Relaxed surfaces of ZrSnCs2Te4 (P2/c)

Miller indices refer to the conventional cell with roughly a = 9.1 Å, b = 9.1 Å, c = 7.7 Å, beta = 107.1°. A slab's termination, or an adsorbate's site, needn't be the most stable one. Unless it was free, the lattice is the bulk crystal's, which may come from another functional.

A (10-1) slab with CO added as an adsorbate (CCs8OSn4Te16Zr4), relaxed in r2SCAN+rVV10 with the first 16 atoms held:
34
Lattice="9.0281 0 0 0 10.0544 0 0 0 27.1057" pbc="T T F"
Cs 7.884 4.031 6.831
Te 0.878 7.17 6.936
Cs 3.35 3.909 6.958
Te 5.76 7.08 7.142
Te 5.861 1.002 7.524
Sn 3.355 8.982 7.487
Te 0.879 1.04 7.74
Zr 7.839 8.958 7.807
Cs 1.065 5.944 10.438
Te 3.192 8.988 10.41
Zr 1.141 1.041 10.611
Sn 5.59 1.009 10.565
Cs 5.549 5.922 10.648
Te 7.93 8.935 10.566
Te 3.199 2.976 10.703
Te 7.959 3.002 11.031
Te 1.096 0.83 13.58
Te 5.861 0.861 13.91
Sn 3.453 2.821 14.003
Zr 7.929 2.816 13.992
Te 1.114 4.93 14.03
Cs 3.49 7.962 13.991
Te 5.864 4.91 14.204
Cs 8.01 7.937 14.165
Te 8.169 2.78 16.876
Zr 1.252 4.971 16.867
Te 3.231 2.821 17.034
Sn 5.734 4.871 17.125
Te 3.311 6.816 17.546
Te 8.163 6.765 17.679
Cs 5.718 9.981 17.656
Cs 1.185 9.881 17.873
C 1.083 4.366 19.096
O 0.995 4.057 20.187

A (10-1) slab with CO added as an adsorbate (CCs8OSn4Te16Zr4), relaxed in r2SCAN+rVV10 with the first 16 atoms held:
34
Lattice="9.0281 0 0 0 10.0544 0 0 0 27.1057" pbc="T T F"
Cs 7.884 4.031 6.831
Te 0.878 7.17 6.936
Cs 3.35 3.909 6.958
Te 5.76 7.08 7.142
Te 5.861 1.002 7.524
Sn 3.355 8.982 7.487
Te 0.879 1.04 7.74
Zr 7.839 8.958 7.807
Cs 1.065 5.944 10.438
Te 3.192 8.988 10.41
Zr 1.141 1.041 10.611
Sn 5.59 1.009 10.565
Cs 5.549 5.922 10.648
Te 7.93 8.935 10.566
Te 3.199 2.976 10.703
Te 7.959 3.002 11.031
Te 1.066 0.804 13.574
Te 5.821 0.83 13.886
Sn 3.435 2.795 14.034
Zr 7.884 2.758 13.992
Te 1.088 4.923 14.043
Cs 3.468 7.94 13.969
Te 5.836 4.874 14.186
Cs 7.963 7.923 14.183
Zr 1.18 4.879 16.801
Te 8.137 2.747 16.868
Te 3.161 2.783 17.083
Sn 5.669 4.881 17.102
Te 3.25 6.762 17.472
Cs 5.67 9.909 17.628
Te 8.145 6.67 17.683
Cs 1.134 9.819 17.88
C 5.728 2.408 19.918
O 5.739 3.361 20.518

A (10-1) slab with CO added as an adsorbate (CCs8OSn4Te16Zr4), relaxed in r2SCAN+rVV10 with the first 16 atoms held:
34
Lattice="9.0281 0 0 0 10.0544 0 0 0 27.1057" pbc="T T F"
Cs 7.884 4.031 6.831
Te 0.878 7.17 6.936
Cs 3.35 3.909 6.958
Te 5.76 7.08 7.142
Te 5.861 1.002 7.524
Sn 3.355 8.982 7.487
Te 0.879 1.04 7.74
Zr 7.839 8.958 7.807
Cs 1.065 5.944 10.438
Te 3.192 8.988 10.41
Zr 1.141 1.041 10.611
Sn 5.59 1.009 10.565
Cs 5.549 5.922 10.648
Te 7.93 8.935 10.566
Te 3.199 2.976 10.703
Te 7.959 3.002 11.031
Te 1.07 0.807 13.574
Te 5.822 0.834 13.9
Sn 3.437 2.805 14.042
Zr 7.884 2.764 13.992
Te 1.087 4.93 14.04
Cs 3.478 7.94 13.952
Te 5.842 4.876 14.199
Cs 7.958 7.928 14.19
Zr 1.18 4.89 16.797
Te 8.149 2.751 16.865
Te 3.167 2.804 17.079
Sn 5.69 4.866 17.124
Te 3.269 6.766 17.442
Te 8.154 6.682 17.693
Cs 5.652 9.944 17.681
Cs 1.164 9.829 17.796
C 3.637 8.75 20.342
O 3.307 8.126 21.221
